Relaxed surfaces of CaBi4O9 (Cmc21)

Miller indices refer to the conventional cell with roughly a = 26.4 Å, b = 5.7 Å, c = 5.7 Å. A slab's termination, or an adsorbate's site, needn't be the most stable one. Unless it was free, the lattice is the bulk crystal's, which may come from another functional.

A (100) slab (16 Bi, 4 Ca and 36 O atoms), relaxed in r2SCAN with the first 24 atoms held:
56
Lattice="7.9469 0 0 0.0626 7.9466 0 0 0 27.8993" pbc="T T F"
O 5.323 2.66 12.193
O 0.699 3.316 12.193
O 1.381 6.633 12.193
O 4.704 7.289 12.193
O 1.704 1.005 14.031
O 3.021 3.682 14.031
O 5.708 4.978 14.031
O 7.026 7.656 14.031
Bi 1.015 2.97 14.161
Bi 4.98 2.979 14.161
Bi 5.02 6.943 14.161
Bi 1.038 6.952 14.161
O 4.677 1.025 14.844
O 7.006 2.682 14.844
O 0.735 4.998 14.844
O 3.064 6.655 14.844
Ca 2.824 0.748 16.291
Ca 6.715 0.831 16.291
O 1.554 2.737 16.291
O 4.751 3.519 16.291
Ca 6.829 4.721 16.291
Ca 2.773 4.804 16.291
O 5.559 6.71 16.291
O 0.809 7.493 16.291
O 7.539 0.591 7.506
O 2.607 1.242 7.671
Bi 0.731 2.174 8.29
Bi 4.209 2.376 8.491
Bi 0.546 6.9 8.547
Bi 4.706 6.636 8.671
O 4.939 4.688 9.431
O 6.623 6.824 9.677
O 4.633 0.718 9.834
O 6.745 2.568 9.847
O 2.672 2.811 9.848
O 0.813 0.588 9.907
O 0.624 4.851 9.911
O 2.912 6.631 9.87
Bi 6.621 4.438 10.895
Bi 6.465 0.825 11.103
Bi 2.335 4.564 11.107
Bi 2.669 0.363 11.223
O 6.974 2.712 17.586
O 0.743 4.959 17.707
O 4.571 1.038 17.828
O 3.11 6.637 17.821
Bi 5.047 6.951 18.269
Bi 0.974 2.981 18.381
Bi 5.021 3.026 18.444
O 1.634 1.062 18.566
O 3.029 3.698 18.649
O 5.726 5.057 18.615
Bi 0.977 6.958 18.581
O 6.873 7.727 18.661
O 6.444 2.582 20.286
O 7.513 3.332 20.271
